Relaxed surfaces of Mo3Ba4O10 (I4/mmm)

Miller indices refer to the conventional cell with roughly a = 4.0 Å, c = 29.6 Å. A slab's termination, or an adsorbate's site, needn't be the most stable one. Unless it was free, the lattice is the bulk crystal's, which may come from another functional.

A (001) slab (8 Ba, 6 Mo and 20 O atoms), relaxed in r2SCAN:
34
Lattice="4.0188 0 0 0 8.1467 0 0 0 28.0693" pbc="T T F"
O 0 0 7.903
O 0 4.073 7.903
Ba 2.009 2.036 7.998
Ba 2.009 6.11 7.998
Mo 0 0 9.923
O 2.009 0 9.931
O 0 2.036 9.914
Mo 0 4.073 9.923
O 2.009 4.073 9.931
O 0 6.11 9.914
O 0 0 12.005
Ba 2.009 2.036 12.002
O 0 4.073 12.005
Ba 2.009 6.11 12.002
Mo 0 0 14.035
O 2.009 0 14.035
O 0 2.036 14.035
Mo 0 4.073 14.035
O 2.009 4.073 14.035
O 0 6.11 14.035
O 0 0 16.065
Ba 2.009 2.036 16.067
O 0 4.073 16.065
Ba 2.009 6.11 16.067
Mo 0 0 18.147
O 2.009 0 18.138
Mo 0 4.073 18.147
O 2.009 4.073 18.138
O 0 2.036 18.155
O 0 6.11 18.155
Ba 2.009 2.037 20.071
Ba 2.009 6.11 20.071
O 0 0 20.166
O 0 4.073 20.166

A (101) slab (32 Ba, 24 Mo and 80 O atoms, net moment 2.6 μB), relaxed in r2SCAN with the first 66 atoms held:
136
Lattice="8.0376 0 0 2.0094 15.0006 0 0 0 31.9425" pbc="T T F"
O 4.019 1.383 12.212
O 8.038 1.383 12.212
Ba 4.019 14.368 12.488
Ba 8.038 14.368 12.488
O 2.009 12.337 12.766
O 6.028 12.337 12.766
Ba 4.019 10.408 13.031
Ba 8.038 10.408 13.031
O 4.019 7.737 13.397
O 8.038 7.737 13.397
O 2.009 5.698 13.676
Mo 4.019 5.708 13.675
O 6.028 5.698 13.676
Mo 8.038 5.708 13.675
O 4.019 3.655 13.956
O 8.038 3.655 13.956
O 2.009 1.659 14.23
Mo 4.019 1.659 14.23
O 6.028 1.659 14.23
Mo 8.038 1.659 14.23
O 2.009 14.664 14.503
O 6.028 14.664 14.503
Mo 2.009 12.611 14.784
O 4.019 12.621 14.783
Mo 6.028 12.611 14.784
O 8.038 12.621 14.783
O 2.009 10.582 15.062
O 6.028 10.582 15.062
Ba 2.009 7.911 15.428
Ba 6.028 7.911 15.428
O 4.019 5.982 15.693
O 8.038 5.982 15.693
Ba 2.009 3.951 15.971
Ba 6.028 3.951 15.971
O 4.019 1.936 16.247
O 8.038 1.936 16.247
Ba 4.019 14.922 16.523
Ba 8.038 14.922 16.523
O 2.009 12.89 16.802
O 6.028 12.89 16.802
Ba 4.019 10.961 17.066
Ba 8.038 10.961 17.066
O 4.019 8.29 17.432
O 8.038 8.29 17.432
O 2.009 6.251 17.712
Mo 4.019 6.261 17.71
O 6.028 6.251 17.712
Mo 8.038 6.261 17.71
O 4.019 4.208 17.992
O 8.038 4.208 17.992
O 2.009 2.212 18.265
Mo 4.019 2.212 18.265
O 6.028 2.212 18.265
Mo 8.038 2.212 18.265
O 4.019 0.216 18.539
O 8.038 0.216 18.539
Mo 2.009 13.165 18.82
O 4.019 13.174 18.819
Mo 6.028 13.165 18.82
O 8.038 13.174 18.819
O 2.009 11.135 19.098
O 6.028 11.135 19.098
Ba 2.009 8.464 19.464
Ba 6.028 8.464 19.464
O 4.019 6.535 19.728
O 8.038 6.535 19.728
Ba 2.01 2.763 8.144
O 0.156 0.76 8.301
O 3.861 0.761 8.3
Ba 8.037 13.936 8.549
Ba 4.019 13.815 8.596
O 2.001 11.767 8.693
O 6.036 11.768 8.693
Ba 4.019 9.905 9.073
Ba 8.038 9.927 9.053
O 2.008 5.194 9.503
O 4.024 7.234 9.498
O 8.034 7.23 9.49
O 6.03 5.251 9.613
Mo 4.054 5.313 9.712
Mo 8.002 5.315 9.709
O 3.971 3.116 9.913
O 8.085 3.116 9.913
O 6.028 1.119 10.177
Mo 4.05 1.16 10.165
Mo 8.006 1.16 10.165
O 2.009 1.13 10.258
O 1.985 14.132 10.469
O 6.053 14.133 10.469
Mo 2.002 12.057 10.717
O 4.019 12.059 10.723
Mo 6.036 12.059 10.717
O 8.038 12.059 10.718
O 2.009 9.985 10.932
O 6.029 9.989 10.933
Ba 2.008 7.368 11.383
Ba 6.029 7.397 11.415
O 8.057 5.346 11.649
O 3.999 5.345 11.651
Ba 6.028 3.394 11.887
Ba 2.009 3.385 11.962
Ba 6.043 4.507 20.004
Ba 1.996 4.502 20.078
O 4.038 2.547 20.303
O 8.015 2.531 20.307
Ba 2.008 0.444 20.604
Ba 6.03 0.469 20.63
O 2.009 13.503 20.836
O 6.028 13.511 20.828
Ba 4.004 11.492 21.121
Ba 8.052 11.498 21.12
O 3.988 8.812 21.458
O 8.073 8.855 21.498
O 6.05 6.813 21.694
O 1.992 6.792 21.778
Mo 3.995 6.764 21.781
Mo 8.077 6.786 21.793
O 4.077 4.802 22.039
O 7.984 4.75 22.067
Mo 3.99 2.632 22.248
Mo 8.078 2.624 22.256
O 1.998 2.695 22.337
O 6.039 2.74 22.447
O 4.01 0.73 22.593
O 8.045 0.729 22.595
Mo 2.01 13.611 22.776
Mo 6.026 13.639 22.761
O 6.025 11.672 22.926
O 4.022 13.667 22.872
O 8.034 13.668 22.876
O 2.013 11.642 22.964
Ba 6.034 9.064 23.342
Ba 1.994 8.892 23.449
O 4.169 7.216 23.65
O 7.878 7.236 23.7
Ba 6.076 5.167 23.821

A (213) slab (24 Ba, 18 Mo and 60 O atoms, net moment 2.5 μB), relaxed in r2SCAN with the first 39 atoms held:
102
Lattice="9.084 0 0 -0.9377 15.1055 0 0 0 26.2822" pbc="T T F"
O 1.827 3.857 11.29
Ba 0 8.688 11.253
Mo 2.715 14.783 11.446
O 7.257 14.783 11.446
Ba 6.369 5.772 11.639
O 4.542 10.604 11.602
O 3.653 1.66 11.806
Ba 0 12.621 11.969
O 6.369 8.425 12.121
Mo 3.653 3.698 12.177
O 8.195 3.688 12.175
O 4.542 14.622 12.332
O 3.653 5.713 12.544
O 1.826 10.45 12.489
Mo 6.368 10.44 12.488
Ba 0.938 1.517 12.696
O 6.368 12.478 12.858
Ba 3.653 8.366 13.026
O 5.48 3.534 13.063
O 1.826 14.461 13.219
Mo 6.368 14.461 13.219
Ba 0.938 5.45 13.412
O 8.195 10.281 13.375
O 7.306 1.337 13.579
Ba 3.653 12.298 13.742
O 2.764 3.366 13.948
O 0.938 8.102 13.894
Mo 7.306 3.375 13.95
O 8.195 14.299 14.105
O 7.306 5.391 14.317
Mo 0.937 10.118 14.261
O 5.479 10.127 14.262
Ba 4.591 1.195 14.469
O 0.937 12.156 14.631
O 0.049 3.212 14.836
Ba 7.306 8.043 14.799
Mo 0.937 14.138 14.992
O 5.479 14.138 14.992
O 2.764 9.959 15.148
O 5.118 2.682 7.329
O 6.597 11.182 8.013
O 0.999 0.234 8.106
Mo 5.643 1.081 8.274
Ba 8.075 6.378 8.254
Ba 1.656 13.194 8.531
Mo 5.585 3.927 8.739
O 7.254 0.251 8.785
O 0.968 4.482 8.758
O 8.029 8.992 8.802
O 5.541 6.09 8.883
Mo 8.047 10.927 9.008
Ba 2.462 2.187 9.085
O 3.575 11.109 9.082
Ba 5.308 9.052 9.342
O 4.456 0.068 9.386
O 8.194 13.041 9.362
O 7.332 4.132 9.466
Mo -0.926 15.094 9.612
O 0.866 10.885 9.792
Ba 2.769 6.094 9.879
O 0.045 1.989 10.08
Ba 5.445 12.937 10.063
O 4.408 4.037 10.259
Mo 0.039 4.005 10.366
O 2.78 8.716 10.455
O 0.875 14.912 10.588
O -0.062 6.071 10.731
Mo 2.713 10.716 10.665
O 7.289 10.809 10.756
O 2.698 12.786 11.025
Ba 6.468 1.837 11.146
Ba 4.565 5.163 15.132
O 1.927 1.039 15.335
Ba 7.287 12.013 15.576
O 6.395 2.961 15.726
Mo 1.852 3.104 15.738
O 4.678 7.739 15.728
O 2.747 13.982 15.875
O 1.802 5.084 15.978
O 0.025 9.801 16.13
Mo 4.578 9.825 16.097
Ba 8.222 0.826 16.381
O 4.514 11.862 16.418
Ba 1.877 7.712 16.475
O 3.702 2.932 16.682
O 0.155 13.892 16.688
Mo 4.644 13.844 16.817
O 6.45 9.659 17.025
O 5.348 0.742 17.099
Ba 8.338 4.727 17.082
O 1.007 2.644 17.336
Ba 1.945 11.525 17.291
Mo 5.553 2.903 17.424
O 8.377 7.391 17.488
O 5.595 4.82 17.606
O 3.571 9.313 17.702
Ba 2.808 0.638 17.811
O 6.111 13.736 17.766
Mo 8.163 9.272 17.856
Ba 5.375 7.478 18.23
O 6.89 2.56 18.518
O -0.009 10.152 19.05

A (211) slab (24 Ba, 18 Mo and 60 O atoms, net moment 0.8 μB), relaxed in r2SCAN with the first 38 atoms held:
102
Lattice="9.084 0 0 -2.7156 14.8889 0 0 0 26.4748" pbc="T T F"
O 4.591 8.984 11.217
Ba 4.591 6.293 11.38
O 0.049 4.349 11.498
Ba 4.591 2.303 11.622
O 0.049 0.273 11.745
Ba 1.875 13.132 11.868
O 6.417 11.085 11.992
Ba 1.875 9.142 12.11
O 1.875 6.451 12.273
Mo 1.875 4.406 12.397
O 6.417 4.396 12.397
O 1.875 2.338 12.522
Mo 1.875 0.327 12.644
O 6.417 0.327 12.644
O -0.84 13.205 12.766
Mo -0.841 11.137 12.891
O 3.701 11.147 12.891
O -0.84 9.093 13.015
Ba -0.84 6.402 13.178
O 3.702 4.458 13.296
Ba 8.244 2.412 13.42
O 3.702 0.382 13.543
Ba 5.528 13.241 13.667
O 0.986 11.194 13.791
Ba 5.528 9.251 13.908
O 5.528 6.56 14.071
O 0.986 4.505 14.196
Mo 5.528 4.515 14.196
O 5.528 2.447 14.321
O 0.986 0.436 14.443
Mo 5.528 0.436 14.443
O 2.813 13.314 14.565
Mo 2.813 11.246 14.69
O -1.729 11.256 14.689
O 2.813 9.202 14.814
Ba 2.813 6.511 14.977
O 7.355 4.567 15.095
Ba 2.813 2.521 15.219
O 2.976 4.145 7.286
O 2.995 0.043 7.457
Ba 6.499 2.248 8.19
O -0.536 10.868 8.203
Ba 3.749 12.833 8.434
Ba 3.618 8.854 8.698
Mo 3.698 4.317 8.838
O 8.248 4.11 8.927
Mo 3.716 0.138 9.011
O 8.211 0.147 9.015
O 3.873 2.155 9.014
O 3.531 6.275 8.976
Mo 0.899 10.906 9.203
O 1.102 12.961 9.201
O 5.413 10.897 9.308
Ba 0.853 6.188 9.546
O 1.069 8.902 9.474
O 5.553 0.134 9.601
O 5.49 4.334 9.571
Ba 0.916 2.175 9.823
Ba -1.774 12.974 10.004
O 2.785 10.977 10.165
Ba 7.335 9.103 10.276
O 2.692 4.198 10.471
Mo 7.346 4.391 10.579
O 7.391 6.388 10.576
O 2.719 0.192 10.652
O 7.272 2.259 10.685
Mo 7.358 0.224 10.788
O 4.607 13.092 10.905
O 0.08 11.027 11.023
Mo 4.603 11.021 11.101
O 7.358 0.475 15.285
Ba 0.015 13.268 15.333
O 4.67 11.292 15.542
Ba 0.063 9.316 15.626
O 0.189 6.694 15.935
Mo 0.094 4.577 16.037
O 0.051 2.579 16.067
O 4.618 4.591 16.057
Mo 0.049 0.553 16.267
O 6.462 13.411 16.28
O 4.724 0.629 16.478
O 6.475 9.287 16.471
Mo 6.48 11.34 16.529
O 2.064 11.377 16.589
Ba 6.506 6.631 16.681
O 1.971 4.648 16.963
O 1.927 0.728 17.132
Ba 6.585 2.694 17.232
O -0.79 11.451 17.34
Ba 3.916 13.423 17.31
Ba 3.891 9.441 17.463
O -0.858 4.876 17.684
O 3.855 6.821 17.677
Mo 3.494 0.061 17.826
O 8.214 0.644 17.807
Mo 3.722 4.914 17.825
O 5.515 11.408 18.059
Mo 0.909 11.165 18.157
O 1.236 9.305 18.339
Ba 0.962 6.625 18.478
O 1.277 13.329 18.471
O 4.704 4.081 18.989

A (213) slab (24 Ba, 18 Mo and 60 O atoms, net moment 0.4 μB), relaxed in r2SCAN with the first 37 atoms held:
102
Lattice="9.084 0 0 -0.9377 15.1055 0 0 0 26.2758" pbc="T T F"
O 1.875 1.015 11.284
Ba 7.306 11.976 11.446
O 4.591 7.78 11.599
O 6.417 3.043 11.653
Mo 1.875 3.053 11.655
O 2.764 13.977 11.81
O 1.875 5.068 12.021
O 0.048 9.805 11.967
Mo 4.59 9.795 11.965
Ba 8.244 0.872 12.174
O 4.591 11.833 12.336
O 3.702 2.889 12.541
Ba 1.875 7.721 12.504
O 0.048 13.816 12.696
Mo 4.59 13.816 12.696
Ba 8.244 4.805 12.889
O 6.417 9.636 12.852
O 5.528 0.692 13.057
Ba 1.875 11.653 13.219
O 0.986 2.721 13.426
Mo 5.528 2.73 13.428
O 8.244 7.457 13.372
O 6.417 13.654 13.583
O 3.701 9.482 13.74
Mo 8.244 9.473 13.738
O 5.528 4.746 13.794
Ba 2.813 0.55 13.947
O 8.244 11.511 14.109
O 7.355 2.567 14.314
Ba 5.528 7.398 14.277
O 3.702 13.493 14.469
Mo 8.244 13.493 14.469
O 0.986 9.314 14.625
Ba 2.813 4.482 14.662
O 0.097 0.37 14.83
Ba 5.528 11.331 14.992
O 2.813 7.135 15.145
O 5.453 9.712 7.225
O 3.104 5.808 7.983
Ba 0.102 12.527 8.079
O 4.824 14.591 8.1
O 8.26 3.669 8.335
Mo 3.828 4.223 8.444
Mo 6.359 10.554 8.465
O 1.853 10.532 8.554
O 6.501 12.482 8.601
Ba 0.845 1.531 8.716
Ba 3.459 8.458 8.769
O 5.451 3.529 8.988
Mo 6.279 14.512 9.059
O 1.718 14.391 9.199
Ba 0.739 5.518 9.338
O 8.16 10.275 9.268
O 7.33 1.319 9.564
O 2.671 3.339 9.672
Ba 3.591 12.387 9.685
Mo 7.322 3.407 9.863
O 0.967 8.082 9.897
O 8.185 14.272 9.995
O 5.496 10.043 10.121
Mo 0.929 10.067 10.167
Ba 4.592 1.158 10.343
O 7.317 5.373 10.391
O 0.88 12.132 10.568
O 0.018 3.192 10.798
Ba 7.324 8.03 10.787
Mo 0.917 14.143 10.928
O 5.506 14.094 10.87
O 2.762 9.959 11.056
Ba 4.666 5.198 11.336
Mo 0.086 2.373 15.213
O 4.616 2.428 15.27
O 0.999 13.356 15.339
O 7.32 9.142 15.52
Mo 2.853 9.191 15.535
Ba 6.433 0.286 15.735
O 0.119 4.44 15.707
O 2.833 11.185 15.845
Ba 0.097 7.134 16.001
O 1.909 2.194 16.11
Mo 2.79 13.175 16.293
O 7.325 13.198 16.339
O 4.676 8.988 16.378
Ba 6.433 4.089 16.466
O 3.727 0.127 16.612
O 6.355 6.793 16.825
Ba 0.311 10.856 16.948
O 8.364 2.075 16.954
Mo 3.788 2.095 17.06
O 1.939 8.735 17.135
O 4.672 13.055 17.168
O 3.481 4.181 17.269
Mo 6.551 8.711 17.315
Ba 0.137 14.893 17.483
Ba 3.773 6.896 17.682
O 6.535 10.802 17.723
O 1.81 12.871 17.804
Mo 6.349 12.639 17.889
Ba 1.05 3.684 18.012
O 5.207 2.12 18.082
O 7.977 8.543 18.328
O 7.214 13.545 19.107

A (101) slab (32 Ba, 24 Mo and 80 O atoms), relaxed in r2SCAN:
136
Lattice="4.0188 0 0 0 30.0012 0 0 0 31.9425" pbc="T T F"
O 0 29.592 8.099
Ba 2.009 27.827 8.3
O 2.009 10.667 8.372
Ba 0 12.653 8.371
O 0 25.718 8.445
Ba 0 8.722 8.794
Ba 2.009 23.824 8.791
O 0 6.11 9.292
O 0 19.174 9.346
O 2.009 21.185 9.274
O 2.009 4.106 9.413
Mo 2.009 19.223 9.446
Mo 0 4.153 9.514
O 2.009 17.093 9.585
O 0 2.031 9.702
Mo 0 0.149 9.821
O 0 15.103 9.765
O 2.009 0.061 9.938
Mo 2.009 15.227 9.898
O 2.009 13.044 10.055
O 0 28.053 10.244
Mo 2.009 10.945 10.4
O 0 10.953 10.407
Mo 0 25.993 10.447
O 2.009 25.989 10.456
O 2.009 8.879 10.628
O 0 23.931 10.643
Ba 2.009 6.271 11.15
Ba 0 21.32 11.115
O 0 4.271 11.437
O 2.009 19.298 11.384
Ba 2.009 2.29 11.649
Ba 0 17.347 11.6
O 0 0.324 11.939
O 2.009 15.228 11.86
Ba 0 13.276 12.172
Ba 2.009 28.314 12.189
O 2.009 11.222 12.452
O 0 26.234 12.491
Ba 0 9.307 12.752
Ba 2.009 24.331 12.769
O 0 6.643 13.173
O 2.009 21.663 13.151
O 2.009 4.593 13.446
O 0 19.613 13.398
Mo 2.009 19.623 13.416
Mo 0 4.604 13.458
O 2.009 17.575 13.646
O 0 2.546 13.723
O 0 15.559 13.906
Mo 2.009 15.562 13.928
Mo 0 0.56 13.961
O 2.009 0.56 13.97
O 2.009 13.541 14.191
O 0 28.58 14.223
O 0 11.508 14.467
Mo 2.009 11.502 14.465
Mo 0 26.518 14.494
O 2.009 26.529 14.504
O 2.009 9.456 14.736
O 0 24.475 14.766
Ba 2.009 6.812 15.179
Ba 0 21.815 15.16
O 2.009 19.875 15.411
O 0 4.883 15.454
Ba 2.009 2.839 15.737
Ba 0 17.839 15.677
O 0 0.823 15.988
O 2.009 15.837 15.955
Ba 0 13.822 16.206
Ba 2.009 28.823 16.266
O 2.009 11.778 16.489
O 0 26.787 16.533
Ba 0 9.848 16.764
Ba 2.009 24.847 16.783
O 0 7.205 17.207
O 2.009 22.187 17.177
O 0 20.133 17.439
Mo 2.009 20.144 17.449
Mo 0 5.159 17.479
O 2.009 5.153 17.476
O 2.009 18.082 17.721
O 0 3.12 17.752
Mo 0 1.099 18.016
O 2.009 1.102 18.038
O 0 16.101 17.973
Mo 2.009 16.101 17.982
O 2.009 14.114 18.22
O 0 29.087 18.297
O 0 12.067 18.498
Mo 2.009 12.057 18.485
Mo 0 27.039 18.527
O 2.009 27.049 18.545
O 2.009 10.018 18.77
O 0 24.999 18.792
Ba 2.009 7.354 19.192
Ba 0 22.331 19.174
O 0 5.439 19.492
O 2.009 20.428 19.452
Ba 2.009 3.385 19.771
Ba 0 18.348 19.754
O 2.009 16.337 20.004
O 0 1.433 20.083
Ba 0 14.37 20.294
Ba 2.009 29.315 20.343
O 2.009 12.39 20.506
O 0 27.364 20.559
Ba 0 10.39 20.793
Ba 2.009 25.342 20.829
O 0 7.782 21.316
O 2.009 22.731 21.3
Mo 0 5.716 21.543
O 2.009 5.708 21.536
O 0 20.673 21.487
Mo 2.009 20.669 21.496
O 2.009 18.609 21.699
O 0 3.617 21.889
Mo 0 1.433 22.045
O 0 16.6 22.005
Mo 2.009 16.512 22.122
O 2.009 1.558 22.178
O 2.009 14.63 22.241
Mo 2.009 12.508 22.429
O 0 29.569 22.359
O 0 12.555 22.53
Mo 0 27.439 22.497
O 2.009 27.488 22.598
O 2.009 10.551 22.651
O 0 25.477 22.669
Ba 2.009 7.938 23.15
Ba 0 22.838 23.153
O 2.009 20.944 23.498
Ba 2.009 4.008 23.573
O 0 5.993 23.571
Ba 0 18.835 23.643
O 2.009 17.07 23.844

A (211) slab (24 Ba, 18 Mo and 60 O atoms, net moment 0.8 μB), relaxed in r2SCAN with the first 38 atoms held:
102
Lattice="9.084 0 0 -2.7156 14.8889 0 0 0 26.4686" pbc="T T F"
Ba 4.591 6.293 11.256
O 0.049 4.349 11.373
Ba 4.591 2.303 11.498
O 0.049 0.273 11.621
Ba 1.875 13.132 11.744
O 6.417 11.085 11.868
Ba 1.875 9.142 11.986
O 1.875 6.451 12.149
Mo 1.875 4.406 12.273
O 6.417 4.396 12.273
O 1.875 2.338 12.398
Mo 1.875 0.327 12.52
O 6.417 0.327 12.52
O -0.84 13.205 12.642
Mo -0.841 11.137 12.767
O 3.701 11.147 12.767
O -0.84 9.093 12.891
Ba -0.84 6.402 13.054
O 3.702 4.458 13.172
Ba 8.244 2.412 13.296
O 3.702 0.382 13.419
Ba 5.528 13.241 13.542
O 0.986 11.194 13.667
Ba 5.528 9.251 13.784
O 5.528 6.56 13.947
O 0.986 4.505 14.072
Mo 5.528 4.515 14.072
O 5.528 2.447 14.197
O 0.986 0.436 14.319
Mo 5.528 0.436 14.319
O 2.813 13.314 14.441
Mo 2.813 11.246 14.566
O -1.729 11.256 14.565
O 2.813 9.202 14.69
Ba 2.813 6.511 14.853
O 7.355 4.567 14.971
Ba 2.813 2.521 15.095
O 7.355 0.491 15.218
O 4.721 0.104 7.244
Ba 6.518 2.088 7.985
O -0.543 10.832 8.068
Ba 3.702 12.949 8.289
Ba 3.613 8.905 8.546
O 3.485 6.094 8.643
Mo 3.832 0.123 8.808
O 3.813 2.295 8.804
O -0.731 4.083 8.785
O 8.088 0.123 8.932
Mo 3.84 4.279 8.912
O 1.04 13 8.992
O 5.673 4.327 9.136
Mo 0.891 10.907 9.069
O 5.408 10.885 9.147
O 1.084 8.914 9.346
Ba 0.816 6.186 9.43
Ba 0.92 2.11 9.726
O 5.454 0.193 9.945
Ba -1.743 13.02 9.906
O 2.778 11.012 10.015
Ba 7.317 9.116 10.128
O 2.514 4.199 10.267
Mo 7.384 4.357 10.403
O 7.38 6.375 10.427
O 2.751 0.237 10.636
O 7.277 2.269 10.57
Mo 7.317 0.226 10.752
O 4.618 13.081 10.817
Mo 4.604 11.024 10.935
O 0.081 11.053 10.898
O 4.555 8.911 10.98
Ba 0.034 13.369 15.25
O 4.647 11.287 15.447
Ba 0.038 9.331 15.459
O 0.099 2.558 15.917
Mo 0.131 4.568 15.875
O 4.61 4.622 15.88
O 0.188 6.699 15.85
Mo 0.084 0.522 16.175
O 6.452 13.383 16.158
O 4.798 0.522 16.259
O 6.426 9.265 16.356
Mo 6.438 11.306 16.4
O 1.93 11.38 16.429
O 1.946 4.623 16.739
Ba 6.46 6.58 16.663
O 1.896 0.484 16.999
Ba 6.626 2.707 17.004
Ba 3.906 13.479 17.149
O -0.763 11.317 17.237
Ba 3.825 9.456 17.4
O -0.745 4.793 17.522
O 3.594 6.735 17.491
O 8.218 0.652 17.704
Mo 3.857 4.723 17.715
Mo 3.598 0.753 17.769
O 3.833 2.665 17.815
O 5.488 11.397 17.945
Mo 0.904 11.635 18.02
O 1.122 13.466 18.211
Ba 1.1 6.361 18.379
O 5.319 4.839 18.683
O 1.608 10.303 18.982
